Relaxed structures: P-3m1 PtTe2(0001) on R3m Sb2TeSe2(0001)

1 cell of PtTe2(0001) on 1 of Sb2TeSe2(0001), with [2-1-10] along [1-210]; the film is strained by +1.8% and +1.8% in the plane and −2.5% along its normal. The learned potential PET-MAD placed the film on the substrate, for up to three pairs of terminations. DFT then relaxed up to 6 Å on each side of the interface, with the rest of the substrate held and the rest of the film rigid, and the same atoms of each slab alone.

The interface (3 Pt, 6 Sb, 6 Se and 9 Te atoms), relaxed in r2SCAN+rVV10:
24
Lattice="4.1135 0 0 -2.0567 3.5624 0 0 0 56" pbc="T T F"
Se 0.005 2.375 6.571
Sb -2.054 3.562 8.067
Se 2.062 1.19 9.897
Sb 0 2.375 11.746
Te 0 0 13.515
Se 2.057 1.188 16.504
Sb 0 2.375 18.011
Se 0 0 19.817
Sb 2.057 1.188 21.665
Te 0 2.375 23.434
Se 0 0 26.423
Sb 2.057 1.188 27.929
Se -0.002 2.375 29.758
Sb 4.107 0.001 31.592
Te 2.05 1.188 33.372
Te -0.001 2.373 36.285
Pt 4.109 0 37.622
Te 2.051 1.189 38.94
Te 0.014 2.365 41.477
Pt -2.043 3.552 42.803
Te 2.071 1.177 44.128
Te 0.009 2.362 46.719
Pt 2.065 3.546 48.044
Te 2.065 1.173 49.387

The strained slab of P-3m1 PtTe2(0001) alone (3 Pt and 6 Te atoms), relaxed in r2SCAN+rVV10:
9
Lattice="4.1135 0 0 -2.0567 3.5624 0 0 0 26.88" pbc="T T F"
Te -0.005 2.371 6.879
Pt 2.05 3.559 8.227
Te 2.05 1.184 9.538
Te -0.002 2.377 12.122
Pt 4.111 0.002 13.448
Te 2.055 1.189 14.773
Te -0.008 2.375 17.364
Pt 2.048 3.558 18.689
Te 2.048 1.185 20.032
